Relaxed structures: Cmcm InBr(111) on I-42d CuGaS2(110)

2 cells of InBr(111) on 2 of CuGaS2(110), with [1-10] along [1-11]; the film is strained by +1.8% and −4.4% in the plane and +1.0% along its normal. The learned potential PET-MAD placed the film on the substrate, for up to three pairs of terminations. DFT then relaxed up to 6 Å on each side of the interface, with the rest of the substrate held and the rest of the film rigid, and the same atoms of each slab alone.

The interface (32 Br, 24 Cu, 24 Ga, 32 In and 48 S atoms), relaxed in r2SCAN+rVV10:
160
Lattice="6.4373 0 0 2.3081 12.1945 0 0 0 60.48" pbc="T T F"
S 3.248 2.337 7.142
S 7.621 8.434 7.142
S 5.389 5.406 7.467
S 3.324 11.504 7.467
Ga 2.928 0.373 7.987
Cu 5.068 3.237 7.996
Ga 7.301 6.471 7.987
Cu 3.003 9.334 7.996
Cu 2.353 2.87 9.164
Cu 6.726 8.968 9.164
S 2.195 5.25 9.342
Ga 4.312 6.092 9.339
S 6.568 11.347 9.342
Ga 8.684 12.189 9.339
S 6.526 2.283 9.375
S 4.461 8.38 9.375
S 3.263 2.287 11.208
Ga 5.424 3.061 11.218
S 5.42 5.346 11.226
Cu 7.58 6.093 11.204
S 7.636 8.384 11.208
Ga 3.359 9.158 11.218
S 3.355 11.443 11.226
Cu 5.516 12.19 11.204
Cu 0 0 13.094
S 6.467 2.285 13.096
Ga 2.186 3.049 13.094
S 2.218 5.337 13.093
Cu 4.373 6.097 13.094
S 4.402 8.382 13.096
Ga 6.559 9.146 13.094
S 6.59 11.434 13.093
Ga 3.219 0 14.97
S 3.25 2.288 14.972
Cu 5.405 3.049 14.97
S 5.434 5.334 14.968
Ga 1.154 6.097 14.97
S 7.623 8.385 14.972
Cu 3.34 9.146 14.97
S 3.37 11.431 14.968
Ga 0 0 16.846
S 6.469 2.288 16.844
Cu 2.186 3.049 16.846
S 2.216 5.334 16.848
Ga 4.373 6.097 16.846
S 4.404 8.385 16.844
Cu 6.559 9.146 16.846
S 6.588 11.431 16.848
Cu 3.219 0 18.722
S 3.248 2.285 18.72
Ga 5.405 3.049 18.722
S 5.436 5.337 18.723
Cu 1.154 6.097 18.722
S 7.621 8.382 18.72
Ga 3.34 9.146 18.722
S 3.372 11.434 18.723
Cu 0 0 20.598
S 6.467 2.285 20.599
Ga 2.186 3.049 20.598
S 2.218 5.337 20.596
Cu 4.373 6.097 20.598
S 4.402 8.382 20.599
Ga 6.559 9.146 20.598
S 6.59 11.434 20.596
Ga 3.219 0 22.473
S 3.25 2.288 22.475
Cu 5.405 3.049 22.473
S 5.434 5.334 22.472
Ga 1.154 6.097 22.473
S 7.623 8.385 22.475
Cu 3.34 9.146 22.473
S 3.37 11.431 22.472
Ga 0.004 0.007 24.344
Ga 4.371 6.101 24.343
Cu 6.534 9.153 24.328
S 6.593 11.434 24.348
S 6.45 2.295 24.356
Cu 2.174 3.042 24.355
S 2.216 5.33 24.353
S 4.383 8.389 24.35
S 3.221 2.257 26.23
Ga 5.359 3.053 26.235
S 5.462 5.342 26.211
S 7.592 8.368 26.185
Ga 3.303 9.137 26.239
S 3.412 11.432 26.21
Cu 1.203 6.087 26.27
Cu 5.617 12.157 26.29
Cu 6.085 0.054 27.706
Cu 4.02 6.235 27.654
Ga 6.428 9.262 27.923
Ga 2.1 3.127 28.016
S 6.402 2.273 28.11
S 4.322 8.405 28.139
S 2.096 5.335 28.216
S 6.426 11.449 28.274
Br 7.471 8.339 29.981
Br 2.881 2.347 30.198
In 2.392 11.153 30.27
In 2.352 5.631 30.969
In 5.907 2.179 31.117
Br 5.674 5.016 31.227
In 4.732 8.865 31.546
Br 6.277 11.349 31.762
In 1.829 1.202 33.817
In 2.879 7.264 33.889
Br 2.917 10.478 33.951
Br 1.739 4.317 34.09
Br 6.442 8.022 34.195
Br 5.239 1.935 34.472
In 5.345 5.007 34.485
In 6.542 11.142 34.728
In 3.098 4.071 36.884
In 4.252 10.168 36.884
Br 1.935 1.125 36.998
Br 3.089 7.222 36.998
Br 6.694 4.735 37.623
Br 7.848 10.832 37.623
In 5.535 1.78 37.724
In 6.689 7.877 37.724
In 3.304 0.801 40.006
In 4.458 6.899 40.006
Br 3.295 3.953 40.12
Br 4.449 10.05 40.12
Br 0.462 1.465 40.745
Br 1.616 7.562 40.745
In 6.895 4.608 40.846
In 8.049 10.705 40.846
In 4.663 3.629 43.128
In 5.817 9.726 43.128
Br 3.5 0.683 43.242
Br 4.654 6.78 43.242
Br 1.822 4.293 43.867
Br 2.976 10.39 43.867
In 0.663 1.338 43.968
In 1.817 7.435 43.968
In 4.869 0.359 46.25
In 6.023 6.457 46.25
Br 4.86 3.511 46.364
Br 6.014 9.608 46.364
Br 2.028 1.023 46.989
Br 3.182 7.121 46.989
In 2.023 4.166 47.09
In 3.177 10.263 47.09
In 6.233 3.219 49.449
In 7.387 9.317 49.449
Br 5.038 0.274 49.525
Br 6.192 6.372 49.525
In 2.204 0.936 50.248
Br 3.346 3.866 50.223
In 3.358 7.034 50.248
Br 4.5 9.963 50.223
In 6.283 0.094 52.431
In 7.437 6.191 52.431
Br 6.417 3.212 52.547
Br 7.571 9.31 52.547
Br 3.518 0.698 53.11
Br 4.672 6.795 53.11
In 3.505 3.789 53.32
In 4.659 9.886 53.32

The strained slab of Cmcm InBr(111) alone (32 Br and 32 In atoms), relaxed in r2SCAN+rVV10:
64
Lattice="6.4373 0 0 2.3081 12.1945 0 0 0 35.84" pbc="T T F"
In 1.642 4.497 6.581
In 2.79 10.595 6.588
Br 0.467 1.495 6.796
Br 1.619 7.594 6.794
Br 5.17 5.074 7.364
Br 6.316 11.17 7.366
In 4.135 2.096 7.479
In 5.288 8.196 7.482
In 1.776 1.247 9.662
Br 1.781 4.415 9.699
In 2.927 7.345 9.665
Br 2.938 10.512 9.703
Br 5.379 1.912 10.396
Br 6.531 8.012 10.399
In 5.333 5.068 10.468
In 6.488 11.164 10.466
In 3.113 4.118 12.823
In 4.267 10.215 12.823
Br 1.949 1.172 12.937
Br 3.103 7.269 12.937
Br 6.708 4.782 13.562
Br 7.862 10.879 13.562
In 5.55 1.827 13.662
In 6.704 7.924 13.662
In 3.318 0.848 15.945
In 4.473 6.945 15.945
Br 3.309 3.999 16.059
Br 4.463 10.097 16.059
Br 0.477 1.512 16.684
Br 1.631 7.609 16.684
In 6.909 4.654 16.784
In 8.064 10.752 16.784
In 4.678 3.676 19.067
In 5.832 9.773 19.067
Br 3.515 0.73 19.181
Br 4.669 6.827 19.181
Br 1.837 4.34 19.806
Br 2.991 10.437 19.806
In 0.678 1.385 19.906
In 1.832 7.482 19.906
In 4.884 0.406 22.189
In 6.038 6.503 22.189
Br 4.875 3.558 22.303
Br 6.029 9.655 22.303
Br 2.043 1.07 22.928
Br 3.197 7.167 22.928
In 2.038 4.213 23.028
In 3.192 10.31 23.028
In 6.248 3.266 25.388
In 7.402 9.363 25.388
Br 5.053 0.321 25.463
Br 6.207 6.418 25.463
In 2.219 0.983 26.186
Br 3.361 3.912 26.161
In 3.373 7.08 26.186
Br 4.515 10.01 26.161
In 6.298 0.141 28.369
In 7.452 6.238 28.369
Br 6.432 3.259 28.486
Br 7.586 9.356 28.486
Br 3.533 0.745 29.049
Br 4.687 6.842 29.049
In 3.52 3.836 29.259
In 4.674 9.933 29.259
